Relaxed structures: In0.625Al0.0625Ga0.3125As/In0.8125Al0.1875P on InP(001)

Each layer is strained to the substrate's lattice, and an alloy is one quasirandom cell.

A superlattice of the two layers (Al7As24Ga7In34P24), relaxed in r2SCAN:
96
Lattice="8.3226 0 0 0 8.3226 0 0 0 35.0217" pbc="T T T"
Al 4.184 4.172 0.667
Ga 8.298 4.174 0.659
Ga 4.186 8.311 0.692
In 8.3 8.307 0.675
As 6.238 4.147 2.038
As 2.082 4.172 1.986
As 2.187 8.322 2.108
As 6.137 0.019 2.161
In 2.12 2.129 3.648
In 2.119 6.204 3.627
In 6.205 6.202 3.643
In 6.206 2.128 3.707
As 0.005 6.243 5.139
As 0.017 2.078 5.215
As 4.147 2.195 5.334
As 4.157 6.141 5.257
In 0.005 4.199 6.748
Ga 4.158 4.211 6.756
In 0.005 8.282 6.754
In 4.158 8.292 6.757
As 2.186 4.258 8.223
As 6.139 4.257 8.217
As 2.08 8.222 8.338
As 6.243 8.224 8.331
In 2.121 2.113 9.736
In 6.202 2.112 9.735
Ga 2.118 6.204 9.736
Ga 6.205 6.205 9.733
As 0.002 6.137 11.069
As 0.001 2.182 11.237
As 4.159 6.229 11.183
As 4.161 2.074 11.354
Ga 0.003 4.2 12.6
Al 4.158 4.185 12.623
In 0.004 8.281 12.62
Ga 4.158 8.278 12.628
As 2.079 4.178 13.971
As 6.243 4.187 13.953
As 2.189 8.312 14.086
As 6.135 8.302 14.069
In 2.12 2.122 15.62
In 6.206 2.121 15.573
In 2.12 6.206 15.619
In 6.203 6.205 15.612
As 8.301 2.063 17.131
As 8.319 6.258 17.118
As 4.189 2.203 17.247
As 4.165 6.119 17.236
Al 4.183 4.176 18.72
In 8.296 4.174 18.669
In 4.184 8.31 18.672
In 8.292 8.307 18.726
P 2.173 4.16 20.005
P 2.099 0.004 20.124
P 6.146 4.264 20.106
P 6.212 8.219 20.225
In 2.121 2.119 21.531
In 6.204 2.115 21.534
In 2.117 6.206 21.528
Al 6.205 6.207 21.535
P 8.221 6.228 22.842
P 0.002 2.087 22.933
P 4.263 6.135 22.96
P 4.162 2.184 23.053
Al 4.178 4.178 24.362
In 8.307 4.18 24.36
In 4.176 8.301 24.365
In 8.304 8.298 24.361
P 2.186 4.175 25.701
P 6.136 4.161 25.729
P 6.232 0.001 25.847
P 2.088 8.316 25.819
In 2.12 6.207 27.245
In 2.121 2.121 27.252
In 6.205 2.12 27.257
In 6.203 6.205 27.251
P 8.315 2.099 28.683
P 0 6.224 28.652
P 4.174 2.18 28.805
P 4.16 6.145 28.775
Al 4.176 4.182 30.13
In 8.301 8.304 30.121
In 8.302 4.18 30.152
In 4.179 8.306 30.161
P 2.196 4.167 31.454
P 6.119 4.269 31.541
P 2.068 0.001 31.572
P 6.251 8.219 31.657
In 2.119 2.121 32.969
In 6.207 2.117 32.96
In 2.115 6.208 32.978
Al 6.208 6.209 32.969
P 8.218 6.128 34.296
P 8.32 2.193 34.373
P 4.267 6.242 34.408
P 4.167 2.079 34.486
